Relaxed structures from a DFT study of one Ar atom in phosphosilicate glass with one P to eight Si (modelled as Si32P4O74)

They can include metastable forms, forms that only their symmetry keeps from distorting, and reference structures, such as a clean host or a free molecule. Many lattices were held, and may come from another functional. Learned potentials proposed many of the starting structures, and made any amorphous part.

A cell of the film with one added Ar (1 Ar, 74 O, 4 P and 32 Si atoms), relaxed in r2SCAN+rVV10:
111
Lattice="12.0731 -0.0934 -0.0073 -0.094 11.4388 0.0469 -0.0072 0.0464 11.8446" pbc="T T T"
O 3.039 1.068 0.097
O 0.399 0.623 0.183
Si 4.084 5.941 0.169
O 5.579 1.686 0.264
O 1.311 3.077 0.343
O 7.591 4.832 0.447
Si 8.547 10.195 0.401
O 9.914 11.039 0.36
Si 7.146 1.425 0.459
O 7.315 11.243 0.548
Si 1.618 1.521 0.681
Si 1.431 4.621 0.738
O 4.032 9.873 0.737
P 6.945 6.093 0.774
O 9.985 2.773 0.852
O 2.991 5.014 0.905
O 5.417 6.002 1.123
O 8.588 9.237 1.71
O 7.618 2.178 1.826
O 7.588 6.798 2.03
O 6.038 8.827 2.056
Si 9.122 2.645 2.228
O 0.682 4.828 2.183
Si 4.649 9.607 2.184
O 1.629 1.29 2.272
O 0.723 7.395 2.353
Si 7.5 8.367 2.518
P 0.539 6.131 3.047
O 4.898 11.025 2.953
O 9.324 4.025 3.07
O 3.65 8.696 3.094
O 9.619 1.47 3.213
Si 1.124 0.386 3.488
O 1.792 10.422 3.615
O 11.536 11.356 3.566
O 11.197 5.859 3.698
O 7.72 8.536 4.11
Si 10.27 0.418 4.226
Si 10.281 4.611 4.23
O 1.59 5.859 4.195
Si 2.791 9.382 4.294
O 9.169 10.648 4.61
Si 5.048 11.133 4.566
O 1.523 1.318 4.742
O 11.316 3.492 4.802
O 4.802 1.236 4.953
O 6.543 10.748 5
Si 7.88 9.829 5.106
O 1.995 8.291 5.182
O 3.892 10.185 5.212
O 3.971 6.632 5.335
Si 2.339 6.718 5.356
O 9.377 5.122 5.478
O 10.634 1.117 5.648
Si 11.206 2.548 6.129
O 5.102 3.344 6.146
Si 1.688 1.435 6.312
P 4.681 1.863 6.382
O 6.071 5.686 6.597
Si 4.966 6.853 6.611
O 3.157 1.999 6.676
O 5.779 8.227 6.677
O 8.024 9.39 6.667
O 7.637 3.621 6.828
O 1.818 6.082 6.754
O 0.563 2.439 6.869
Si 9.063 4.378 6.891
O 1.439 11.345 6.942
Si 6.156 4.164 7.103
O 10.207 3.266 7.167
O 5.436 1.186 7.429
Si 6.84 8.933 7.688
O 4.024 6.827 7.936
O 9.037 5.416 8.116
Si 2.652 5.984 8.146
O 3.461 10.549 8.073
Ar 8.606 0.648 8.201
O 6.071 10.146 8.422
P 1.977 10.937 8.353
O 3.105 4.477 8.525
O 5.725 4.071 8.651
O 1.23 9.593 8.669
O 7.393 7.967 8.875
Si 4.69 10.455 9.172
O 1.901 0.542 9.32
O 11.368 5.645 9.295
O 1.806 6.604 9.351
Si 4.361 4.149 9.52
Si 9.783 5.439 9.552
O 4.838 0.275 10.103
O 4.28 9.168 10.084
O 4.048 2.779 10.247
Si 0.427 6.471 10.175
Si 0.596 9.428 10.202
O 9.615 4.042 10.321
O 9.209 6.738 10.338
O 11.498 10.433 10.271
Si 8.011 7.82 10.366
O -0.072 7.984 10.428
O 10.575 1.562 10.468
O 4.505 5.356 10.594
O 8.413 9.285 10.927
Si 4.351 1.447 11.089
O 8.038 2.059 11.081
Si 9.547 2.656 11.123
Si 11.159 0.225 11.182
O 1.864 9.519 11.204
Si 3.383 9.003 11.417
O 0.691 5.618 11.513
O 6.924 7.222 11.459
O 3.446 7.452 11.845

A cell of the film with one added Ar (1 Ar, 74 O, 4 P and 32 Si atoms), relaxed in r2SCAN+rVV10:
111
Lattice="12.0731 -0.0934 -0.0073 -0.094 11.4388 0.0469 -0.0072 0.0464 11.8446" pbc="T T T"
O 0.396 0.704 0.11
O 3.043 1.086 0.125
Si 4.085 6 0.201
O 5.589 1.69 0.305
O 1.349 3.12 0.379
Si 8.584 10.216 0.41
O 9.942 11.075 0.364
Si 7.162 1.43 0.454
O 7.573 4.867 0.461
O 7.337 11.25 0.536
Si 1.614 1.552 0.682
O 10.01 2.771 0.779
Si 1.456 4.66 0.783
P 6.956 6.145 0.777
O 4.023 9.914 0.773
O 3.012 5.067 0.958
O 5.428 6.099 1.13
O 8.628 9.275 1.732
O 7.677 2.174 1.81
O 7.612 6.849 2.027
O 6.074 8.898 2.043
Si 9.187 2.647 2.179
O 0.704 4.854 2.227
Si 4.676 9.653 2.205
O 1.579 1.283 2.266
O 0.751 7.421 2.407
Si 7.523 8.414 2.527
O 9.411 4.029 3.012
O 4.904 11.079 2.97
P 0.569 6.155 3.097
O 3.72 8.717 3.138
O 9.711 1.479 3.158
Si 1.133 0.365 3.491
Ar 6.095 4.333 3.591
O 1.828 10.414 3.582
O 11.556 11.305 3.609
O 11.229 5.876 3.751
O 7.711 8.571 4.126
Si 10.285 0.421 4.211
Si 10.311 4.603 4.222
O 1.627 5.88 4.237
Si 2.826 9.405 4.31
O 9.15 10.681 4.576
Si 5.05 11.195 4.582
O 1.552 1.294 4.743
O 11.34 3.49 4.813
O 4.826 1.301 4.981
O 6.54 10.792 5.013
Si 7.873 9.872 5.112
O 2.036 8.318 5.207
O 3.89 10.254 5.231
O 9.357 5.079 5.446
Si 2.375 6.746 5.394
O 4.007 6.654 5.382
O 10.612 1.121 5.641
Si 11.204 2.539 6.132
Si 1.692 1.412 6.317
O 5.076 3.375 6.263
P 4.68 1.881 6.431
O 3.15 1.987 6.706
O 6.088 5.712 6.681
Si 4.993 6.889 6.663
O 5.809 8.264 6.708
O 8.037 9.469 6.682
O 1.846 6.12 6.794
O 0.558 2.405 6.869
O 7.636 3.633 6.879
Si 9.07 4.377 6.885
O 1.453 11.32 6.945
O 10.204 3.257 7.168
Si 6.165 4.188 7.182
O 5.434 1.177 7.459
Si 6.87 8.985 7.711
O 4.042 6.884 7.981
O 9.095 5.455 8.078
O 3.486 10.553 8.087
Si 2.682 6.02 8.184
P 1.998 10.93 8.36
O 3.15 4.512 8.549
O 6.105 10.183 8.471
O 5.765 4.094 8.738
O 1.258 9.584 8.686
O 7.443 8.008 8.877
Si 4.708 10.491 9.198
O 1.912 0.544 9.315
O 11.401 5.641 9.327
O 1.829 6.618 9.394
Si 9.806 5.452 9.532
Si 4.381 4.185 9.574
O 4.839 0.319 10.119
O 4.291 9.215 10.122
Si 0.446 6.485 10.21
Si 0.606 9.442 10.213
O 4.051 2.822 10.309
O 9.591 4.044 10.267
O 9.234 6.744 10.329
O 11.5 10.439 10.259
O 10.523 1.541 10.381
Si 8.054 7.844 10.368
O -0.059 7.998 10.448
O 4.503 5.404 10.632
O 8.475 9.298 10.941
Si 11.156 0.25 11.14
Si 4.357 1.475 11.126
O 8.014 2.071 11.052
Si 9.529 2.653 11.06
O 1.86 9.564 11.228
Si 3.38 9.052 11.446
O 6.955 7.261 11.453
O 0.709 5.651 11.559
O 3.426 7.499 11.868

A cell of the film with one added Ar (1 Ar, 74 O, 4 P and 32 Si atoms), relaxed in r2SCAN+rVV10:
111
Lattice="12.0731 -0.0934 -0.0073 -0.094 11.4388 0.0469 -0.0072 0.0464 11.8446" pbc="T T T"
O 0.353 0.644 0.136
O 2.997 1.059 0.085
Si 4.061 5.936 0.159
O 5.54 1.662 0.27
O 1.285 3.082 0.329
Si 7.11 1.407 0.445
O 7.57 4.824 0.444
Si 8.525 10.18 0.401
O 9.894 11.019 0.352
O 7.291 11.228 0.539
Si 1.574 1.522 0.659
Si 1.406 4.623 0.728
O 4.01 9.868 0.718
O 9.953 2.733 0.807
P 6.922 6.085 0.767
O 2.967 5.013 0.897
O 5.394 5.995 1.113
O 8.562 9.23 1.716
O 7.595 2.166 1.805
O 7.561 6.793 2.024
O 6.011 8.824 2.05
O 1.572 1.28 2.248
Si 9.104 2.627 2.194
O 0.658 4.827 2.173
Si 4.621 9.604 2.168
O 0.684 7.395 2.359
Si 7.47 8.359 2.518
O 4.861 11.027 2.933
O 9.325 4.01 3.027
P 0.516 6.125 3.046
O 3.622 8.692 3.075
O 9.598 1.458 3.189
Si 1.088 0.374 3.47
O 1.764 10.414 3.591
O 11.504 11.336 3.556
O 11.183 5.837 3.709
O 7.682 8.523 4.113
Si 10.236 0.402 4.206
Si 10.26 4.582 4.213
O 1.583 5.853 4.179
Si 2.763 9.377 4.276
Si 5.014 11.136 4.545
O 9.132 10.633 4.576
O 1.493 1.306 4.723
O 11.284 3.459 4.793
O 4.77 1.238 4.935
O 6.509 10.748 4.974
Si 7.844 9.829 5.094
O 1.972 8.286 5.168
O 3.861 10.185 5.193
O 3.959 6.642 5.328
Si 2.326 6.715 5.342
O 9.339 5.081 5.453
O 10.587 1.087 5.639
Si 11.165 2.515 6.12
O 5.061 3.347 6.136
Si 1.657 1.415 6.295
P 4.648 1.862 6.366
O 6.049 5.683 6.593
Si 4.949 6.856 6.609
O 3.122 1.99 6.661
O 1.806 6.07 6.737
Ar 10.993 7.918 6.697
O 5.762 8.231 6.685
O 7.994 9.427 6.665
O 7.598 3.602 6.818
O 0.524 2.405 6.859
Si 9.027 4.35 6.873
O 1.421 11.321 6.919
Si 6.122 4.158 7.094
O 10.162 3.231 7.156
O 5.408 1.186 7.409
Si 6.823 8.947 7.689
O 4.002 6.822 7.931
O 9.015 5.399 8.089
Si 2.631 5.976 8.133
O 3.448 10.543 8.054
P 1.962 10.923 8.333
O 6.065 10.161 8.431
O 3.081 4.469 8.518
O 5.696 4.061 8.642
O 1.22 9.579 8.655
O 7.382 7.971 8.866
Si 4.669 10.455 9.163
O 1.881 0.533 9.295
O 11.342 5.617 9.287
O 1.776 6.594 9.332
Si 4.335 4.143 9.515
Si 9.754 5.418 9.529
O 4.802 0.273 10.095
O 4.253 9.164 10.067
Si 0.399 6.458 10.158
Si 0.573 9.414 10.182
O 11.473 10.416 10.247
O 4.021 2.777 10.251
O 9.573 4.017 10.289
O 9.182 6.715 10.319
O 10.495 1.515 10.407
Si 7.993 7.806 10.358
O 11.971 7.879 10.393
O 4.482 5.352 10.585
O 8.4 9.265 10.929
Si 11.117 0.208 11.147
Si 4.315 1.439 11.086
O 7.981 2.042 11.051
Si 9.495 2.625 11.081
O 1.835 9.506 11.192
O 6.902 7.21 11.448
Si 3.358 8.998 11.401
O 0.67 5.622 11.504
O 3.425 7.447 11.832

A cell of the film (74 O, 4 P and 32 Si atoms), relaxed in r2SCAN+rVV10:
110
Lattice="12.0731 -0.0934 -0.0073 -0.094 11.4388 0.0469 -0.0072 0.0464 11.8446" pbc="T T T"
O 0.376 0.667 0.127
O 3.021 1.069 0.098
Si 4.092 5.95 0.176
O 5.564 1.666 0.293
O 1.316 3.096 0.344
Si 8.556 10.188 0.414
O 9.924 11.029 0.36
Si 7.135 1.414 0.459
O 7.6 4.832 0.463
O 7.321 11.235 0.553
Si 1.596 1.533 0.666
O 4.024 9.882 0.744
O 9.978 2.745 0.801
Si 1.438 4.635 0.75
P 6.953 6.094 0.784
O 2.999 5.026 0.913
O 5.425 6.005 1.131
O 8.595 9.24 1.73
O 7.628 2.174 1.816
O 7.591 6.804 2.039
O 6.043 8.837 2.049
Si 9.139 2.636 2.194
O 0.698 4.831 2.201
Si 4.652 9.614 2.186
O 1.581 1.282 2.254
O 0.731 7.398 2.373
Si 7.498 8.372 2.529
O 9.364 4.019 3.027
O 4.897 11.036 2.951
P 0.554 6.133 3.066
O 3.665 8.698 3.104
O 9.644 1.467 3.182
Si 1.111 0.371 3.477
O 1.794 10.414 3.586
O 11.529 11.324 3.577
O 11.214 5.852 3.72
O 7.698 8.538 4.125
Si 10.26 0.41 4.211
Si 10.293 4.592 4.217
O 1.609 5.864 4.21
Si 2.791 9.388 4.291
O 9.145 10.651 4.581
Si 5.038 11.152 4.564
O 1.521 1.302 4.729
O 11.318 3.471 4.799
O 4.803 1.259 4.944
O 6.527 10.757 5.006
Si 7.865 9.84 5.109
O 1.998 8.301 5.186
O 3.876 10.211 5.209
Si 2.351 6.731 5.37
O 3.983 6.654 5.357
O 9.367 5.09 5.454
O 10.605 1.102 5.642
Si 11.193 2.526 6.124
O 5.093 3.364 6.154
Si 1.687 1.42 6.3
P 4.675 1.879 6.377
O 6.077 5.7 6.621
Si 4.975 6.872 6.636
O 3.147 2.01 6.661
O 5.785 8.249 6.704
O 8.027 9.431 6.678
O 7.629 3.622 6.836
O 1.828 6.096 6.768
O 0.55 2.407 6.862
Si 9.061 4.367 6.879
O 1.46 11.328 6.927
Si 6.153 4.173 7.115
O 10.194 3.245 7.161
O 5.425 1.197 7.423
Si 6.854 8.96 7.706
O 4.03 6.84 7.959
O 9.062 5.425 8.088
O 3.479 10.541 8.073
Si 2.66 5.991 8.16
P 1.993 10.928 8.343
O 6.099 10.176 8.449
O 3.114 4.482 8.534
O 5.729 4.069 8.663
O 1.244 9.585 8.662
O 7.407 7.981 8.881
Si 4.702 10.467 9.181
O 1.91 0.538 9.304
O 11.375 5.623 9.313
O 1.809 6.599 9.367
Si 4.366 4.155 9.534
Si 9.784 5.428 9.537
O 4.829 0.289 10.107
O 4.294 9.179 10.093
Si 0.427 6.469 10.186
Si 0.601 9.424 10.191
O 4.05 2.792 10.274
O 9.584 4.021 10.281
O 9.21 6.722 10.33
O 11.498 10.424 10.253
O 10.506 1.518 10.402
Si 8.021 7.814 10.372
O 11.998 7.89 10.41
O 4.514 5.366 10.601
O 8.429 9.272 10.944
Si 11.138 0.219 11.147
Si 4.341 1.45 11.104
O 7.996 2.05 11.059
Si 9.511 2.632 11.078
O 1.865 9.517 11.198
Si 3.387 9.011 11.419
O 0.692 5.638 11.537
O 6.932 7.216 11.463
O 3.456 7.461 11.851

A cell of the film with one added Ar (1 Ar, 74 O, 4 P and 32 Si atoms), relaxed in r2SCAN+rVV10:
111
Lattice="11.4814 -0.0971 -0.2241 -0.0976 11.6864 0.1578 -0.2229 0.1594 11.5289" pbc="T T T"
O 10.407 3.471 -0.13
Si 5.222 1.027 -0.028
O 9.044 8.353 0.021
Si 3.523 8.197 0.228
O 7.817 3.572 0.323
Si 11.264 2.223 0.388
O 10.249 0.948 0.538
Si 9.212 4.385 0.47
O 8.336 10.873 0.876
O 2.18 0.163 1.054
P 5.9 7.111 1.1
O 3.099 9.441 1.129
O 1.537 4.87 1.218
O 4.331 7.127 1.186
O 6.505 8.437 1.188
O 0.369 8.276 1.364
O 5.499 1.03 1.569
O 10.613 10.437 1.604
P 9.523 11.548 1.663
O 9.514 4.784 1.99
O 0.418 2.716 2.075
Si 2.602 10.609 2.11
O 6.394 6.176 2.234
P 1.464 3.887 2.284
O 2.785 3.077 2.542
Si 0.027 9.36 2.499
O 9.247 0.377 2.811
O 5.269 3.949 2.869
Si 5.088 0.441 3.023
O 1.387 10.059 3.017
O 3.799 11.051 3.07
Si 6.215 5.115 3.463
O 10.719 8.564 3.457
Si 4.045 3.159 3.576
Si 9.236 4.842 3.575
O 1.055 4.479 3.677
O 4.536 1.673 3.932
O 7.672 4.575 3.853
O 6.205 11.377 3.908
O 9.631 6.293 4.147
O 10.14 3.709 4.287
Si 10.61 7.474 4.633
O 5.513 5.73 4.793
Si 0.228 3.73 4.878
O 3.577 4.005 4.866
O 0.778 2.212 4.975
O 3.093 6.68 5.131
O 8.023 9.866 5.168
O 0.549 6.967 5.287
Si 7.014 11.125 5.262
Si 4.065 5.438 5.488
O 7.781 0.822 5.571
O 10.01 8.247 5.904
O 1.918 9.03 5.896
O 10.341 0.918 5.991
Si 1.931 7.413 6
Si 0.446 1.286 6.275
O 0.471 4.438 6.312
O 1.158 11.594 6.296
Si 8.646 8.957 6.362
O 6.021 10.732 6.509
Si 8.905 1.368 6.572
O 3.612 10.901 6.67
O 8.741 2.957 6.776
O 7.617 7.779 6.792
Si 2.069 10.361 6.777
O 4.008 5.205 7.089
O 4.671 8.629 7.116
P 4.827 10.076 7.23
Ar 5.187 2.17 7.403
O 2.07 6.908 7.548
O 0.808 2.197 7.595
O 9.017 9.9 7.606
O 8.432 5.373 7.676
Si 0.551 3.802 7.821
O 8.8 0.705 8.058
Si 8.983 3.906 8.069
Si 7.716 6.777 8.053
Si 2.91 5.674 8.213
O 10.599 3.942 8.349
O 1.752 9.988 8.318
O 1.812 4.508 8.56
Si 9.486 11.04 8.631
O 11.088 11.284 8.575
O 6.259 6.525 8.683
O 4.967 10.608 8.694
O 8.638 7.541 9.137
O 8.122 3.314 9.321
O 3.81 6.015 9.532
Si 0.93 10.751 9.478
O 1.99 0.212 9.915
Si 5.393 5.852 9.853
O 5.752 4.29 9.98
O 9.184 10.642 10.141
Si 5.206 10.128 10.232
Si 6.935 3.288 10.431
O 10.9 7.256 10.402
O 6.77 9.815 10.369
Si 9.296 7.3 10.576
O 4.265 8.852 10.553
O 6.215 1.862 10.68
O 0.518 9.747 10.659
O 8.816 5.873 11.119
Si 2.093 1.171 11.207
O 3.552 1.89 11.191
O 0.805 2.165 11.161
O 1.992 7.64 11.165
Si 8.157 9.943 11.166
O 4.775 11.335 11.193
O 5.904 6.507 11.281
Si 0.521 8.275 11.332

A cell of the film with one added Ar (1 Ar, 74 O, 4 P and 32 Si atoms), relaxed in r2SCAN+rVV10:
111
Lattice="11.4814 -0.0971 -0.2241 -0.0976 11.6864 0.1578 -0.2229 0.1594 11.5289" pbc="T T T"
O 10.397 3.464 -0.137
Si 5.23 1.04 -0.024
O 9.065 8.36 0.011
Si 3.539 8.204 0.208
O 7.808 3.582 0.306
Si 11.263 2.221 0.381
O 10.257 0.94 0.537
Si 9.209 4.385 0.463
O 8.349 10.864 0.888
O 2.165 0.156 1.035
P 5.913 7.085 1.083
O 6.543 8.399 1.147
O 3.116 9.441 1.122
O 1.515 4.886 1.218
O 4.344 7.127 1.16
O 0.389 8.272 1.358
O 5.521 1.08 1.57
O 10.632 10.433 1.607
P 9.54 11.541 1.668
O 9.507 4.778 1.985
O 0.41 2.721 2.069
Si 2.612 10.614 2.092
O 6.379 6.166 2.243
P 1.451 3.896 2.278
O 2.775 3.088 2.524
Si 0.049 9.354 2.496
O 9.271 0.372 2.817
O 5.253 3.943 2.866
Si 5.099 0.473 3.013
O 1.412 10.052 3.013
O 3.812 11.087 3.03
Si 6.208 5.097 3.469
O 10.742 8.553 3.452
Si 4.025 3.159 3.57
Si 9.234 4.84 3.572
O 1.048 4.478 3.677
O 7.67 4.567 3.849
O 4.518 1.678 3.934
O 6.22 11.43 3.91
O 9.627 6.294 4.143
Ar 5.168 8.577 4.059
O 10.139 3.71 4.286
Si 10.607 7.473 4.633
O 5.508 5.673 4.819
Si 0.227 3.724 4.877
O 3.548 3.983 4.869
O 0.774 2.203 4.969
O 3.08 6.641 5.156
O 8.02 9.896 5.178
O 0.537 6.961 5.311
Si 7.007 11.153 5.272
Si 4.054 5.398 5.506
O 7.767 0.849 5.592
O 10 8.262 5.891
O 1.941 9.011 5.904
O 10.336 0.909 5.983
Si 1.926 7.393 6.017
Si 0.442 1.272 6.267
O 0.478 4.426 6.313
O 1.151 11.576 6.285
Si 8.641 8.974 6.362
O 6.011 10.744 6.512
Si 8.911 1.379 6.576
O 3.608 10.907 6.68
O 8.761 2.97 6.771
O 7.615 7.789 6.789
Si 2.07 10.35 6.777
O 4.005 5.165 7.106
O 4.677 8.659 7.22
P 4.827 10.11 7.269
O 0.802 2.182 7.589
O 2.071 6.889 7.564
O 9.014 9.906 7.614
O 8.444 5.383 7.673
Si 0.554 3.787 7.821
Si 7.719 6.784 8.048
O 8.812 0.717 8.062
Si 8.995 3.916 8.066
Si 2.908 5.652 8.226
O 1.749 9.981 8.318
O 10.608 3.943 8.354
O 1.812 4.486 8.571
Si 9.491 11.048 8.634
O 11.093 11.286 8.569
O 6.263 6.522 8.678
O 4.974 10.69 8.717
O 8.64 7.546 9.133
O 8.132 3.315 9.311
O 3.813 6.004 9.538
Si 0.934 10.754 9.474
Si 5.398 5.835 9.839
O 1.996 0.218 9.902
O 5.752 4.269 9.938
O 9.195 10.659 10.147
Si 5.219 10.155 10.24
Si 6.938 3.284 10.413
O 10.912 7.261 10.389
O 6.783 9.835 10.365
O 4.282 8.869 10.538
Si 9.309 7.304 10.568
O 6.219 1.857 10.662
O 0.522 9.756 10.661
O 8.829 5.878 11.116
O 2.007 7.652 11.142
Si 2.093 1.175 11.197
O 3.555 1.89 11.192
O 0.807 2.171 11.154
Si 8.169 9.948 11.166
O 4.789 11.336 11.236
O 5.91 6.455 11.279
Si 0.533 8.279 11.323

A cell of the film with one added Ar (1 Ar, 74 O, 4 P and 32 Si atoms), relaxed in r2SCAN+rVV10:
111
Lattice="11.4814 -0.0971 -0.2241 -0.0976 11.6864 0.1578 -0.2229 0.1594 11.5289" pbc="T T T"
O 10.367 3.269 -0.149
Si 5.37 1.05 -0.023
O 8.96 8.271 0.044
O 10.741 0.673 0.143
O 8.521 10.978 0.079
Si 11.452 2.156 0.239
O 7.793 3.829 0.283
Si 3.491 8.253 0.287
O 9.574 5.754 0.395
Si 9.313 4.197 0.671
O 2.311 0.3 0.926
P 5.875 7.179 1.129
P 9.505 11.614 1.117
O 1.377 4.864 1.212
O 4.303 7.162 1.214
O 6.431 8.528 1.166
O 3.083 9.493 1.205
O 0.283 8.333 1.365
O 5.483 1.092 1.593
O 10.249 10.347 1.621
O 8.931 0.801 1.905
O 0.54 2.576 1.981
Si 2.559 10.749 2.054
O 9.473 3.939 2.237
P 1.429 3.859 2.26
O 6.383 6.298 2.301
Si -0.087 9.462 2.445
O 2.842 3.226 2.517
O 1.216 10.328 2.834
Si 5.033 0.52 3.042
O 5.347 4.047 2.974
O 3.696 11.178 3.095
O 9.972 6.147 3.543
O 10.819 8.63 3.502
Si 4.068 3.273 3.599
Si 9.28 4.694 3.634
Si 6.231 5.267 3.567
O 0.943 4.396 3.65
O 4.523 1.774 3.946
O 7.713 4.83 4.012
O 6.117 11.418 3.951
Ar 10.36 11.38 4.245
Si 10.545 7.359 4.427
O 10.127 3.808 4.697
O 3.545 4.102 4.879
O 5.443 5.866 4.862
Si 0.263 3.771 4.992
O 0.783 2.244 5.102
O 2.969 6.744 5.169
O 7.688 9.742 5.287
Si 6.908 11.153 5.313
O 0.393 7.038 5.449
O 7.955 0.731 5.453
Si 3.985 5.533 5.536
O 9.408 7.753 5.478
O 1.835 9.109 5.897
Si 1.822 7.49 6.05
Si 8.621 8.873 6.286
O 10.388 1.226 6.356
O 0.706 4.526 6.352
Si 0.499 1.416 6.478
O 1.093 11.671 6.477
O 5.917 11.094 6.616
Si 8.826 1.311 6.671
O 3.518 10.97 6.721
Si 1.995 10.397 6.84
O 8.415 2.837 6.919
O 4.808 8.8 7.043
O 9.664 9.896 7.008
O 3.893 5.286 7.138
P 4.793 10.242 7.265
O 8.287 5.388 7.441
O 7.773 8.057 7.386
O 2.037 7.059 7.61
O 0.972 2.342 7.741
Si 0.571 3.928 7.873
O 8.663 0.35 7.99
Si 8.869 3.967 7.981
O 10.502 3.999 8.161
Si 7.685 6.689 8.219
Si 2.841 5.808 8.288
Si 9.621 10.812 8.347
O 1.671 9.947 8.361
O 1.703 4.714 8.719
O 6.152 6.51 8.672
O 11.091 11.386 8.707
O 4.836 10.705 8.754
O 8.109 3.528 9.347
O 9.184 9.848 9.537
Si 0.956 10.807 9.527
O 3.754 6.119 9.603
O 8.54 6.739 9.574
O 2.092 0.26 9.829
Si 5.329 5.891 9.904
O 5.65 4.315 10.023
O 6.713 9.597 10.162
Si 5.201 10.121 10.233
Si 6.927 3.42 10.448
O 10.895 7.37 10.358
O 4.182 8.921 10.583
O 6.371 1.93 10.738
Si 8.181 9.726 10.787
O 0.567 9.863 10.764
Si 9.381 7.112 10.87
O 3.743 1.914 11.042
O 1.037 2.354 11.015
Si 2.258 1.278 11.069
O 1.961 7.69 11.232
O 5.892 6.541 11.323
Si 0.502 8.352 11.35
O 5.006 11.336 11.256

A cell of the film with one added Ar (1 Ar, 74 O, 4 P and 32 Si atoms), relaxed in r2SCAN+rVV10:
111
Lattice="11.4814 -0.0971 -0.2241 -0.0976 11.6864 0.1578 -0.2229 0.1594 11.5289" pbc="T T T"
Si 5.179 1.032 -0.041
O 10.332 3.398 -0.019
O 9.133 8.321 -0.037
Si 3.576 8.194 0.177
O 7.74 3.658 0.282
Si 11.242 2.197 0.511
Si 9.165 4.4 0.487
O 10.269 0.909 0.757
O 3.117 9.461 1.031
O 8.449 10.765 0.978
O 2.208 0.165 1.124
P 5.931 7.082 1.1
O 1.471 4.923 1.226
O 4.364 7.16 1.187
O 6.595 8.38 1.163
O 0.491 8.098 1.334
O 10.811 10.283 1.348
O 5.417 1.019 1.56
P 9.715 11.325 1.735
O 9.413 4.864 2.001
Si 2.642 10.56 2.099
O 0.437 2.76 2.156
P 1.465 3.955 2.308
O 6.374 6.157 2.259
Si 0.127 9.229 2.413
O 2.816 3.186 2.521
Ar 7.948 2.094 2.734
Si 5.054 0.426 3.023
O 5.326 3.919 2.959
O 1.459 9.931 2.992
O 3.835 10.962 3.081
O 9.542 11.53 3.162
O 10.739 8.535 3.368
Si 6.216 5.143 3.528
Si 4.044 3.168 3.598
Si 9.231 4.917 3.605
O 1.086 4.546 3.711
O 4.452 1.647 3.916
O 6.212 11.421 3.901
O 7.681 4.697 3.979
O 9.649 6.348 4.188
O 10.159 3.771 4.267
Si 10.629 7.54 4.625
O 5.479 5.768 4.827
Si 0.239 3.788 4.895
O 3.573 4.004 4.894
O 0.794 2.271 4.996
O 3.074 6.691 5.152
O 7.972 9.857 5.167
O 0.553 7.03 5.314
Si 7.015 11.149 5.256
O 7.825 0.83 5.549
Si 4.039 5.446 5.513
O 10.042 8.37 5.865
O 1.954 9.074 5.91
O 10.372 0.933 5.991
Si 1.94 7.459 6.023
Si 0.469 1.327 6.285
O 0.455 4.485 6.339
O 1.196 11.643 6.315
Si 8.638 8.976 6.351
O 6.024 10.821 6.513
Si 8.934 1.371 6.567
O 3.632 10.95 6.708
O 8.766 2.959 6.77
O 7.661 7.744 6.751
Si 2.093 10.402 6.798
O 3.984 5.208 7.112
O 4.715 8.675 7.08
P 4.857 10.12 7.231
O 0.806 2.236 7.615
O 2.079 6.953 7.572
O 8.943 9.903 7.628
O 8.378 5.34 7.688
Si 0.538 3.838 7.845
Si 7.729 6.778 8.038
O 8.82 0.713 8.052
Si 8.974 3.893 8.079
Si 2.899 5.705 8.235
O 1.786 10.007 8.334
O 10.585 3.966 8.376
O 1.788 4.556 8.592
Si 9.473 11.034 8.636
O 11.08 11.224 8.551
O 6.274 6.61 8.705
O 5.031 10.62 8.7
O 8.709 7.522 9.084
O 8.126 3.266 9.322
O 3.821 6.042 9.537
Si 0.911 10.711 9.492
Si 5.405 5.869 9.832
O 5.757 4.299 9.857
O 1.915 0.185 9.982
Si 5.262 10.138 10.234
O 9.197 10.693 10.166
O 10.966 7.162 10.344
Si 6.908 3.304 10.397
O 6.822 9.842 10.415
Si 9.364 7.262 10.52
O 4.352 8.835 10.528
O 0.508 9.659 10.633
O 6.172 1.894 10.69
O 8.861 5.847 11.067
O 2.079 7.611 11.072
O 3.505 1.881 11.173
Si 8.222 9.921 11.194
O 4.781 11.338 11.178
Si 2.052 1.153 11.258
O 0.757 2.137 11.253
O 5.904 6.433 11.302
Si 0.586 8.177 11.281
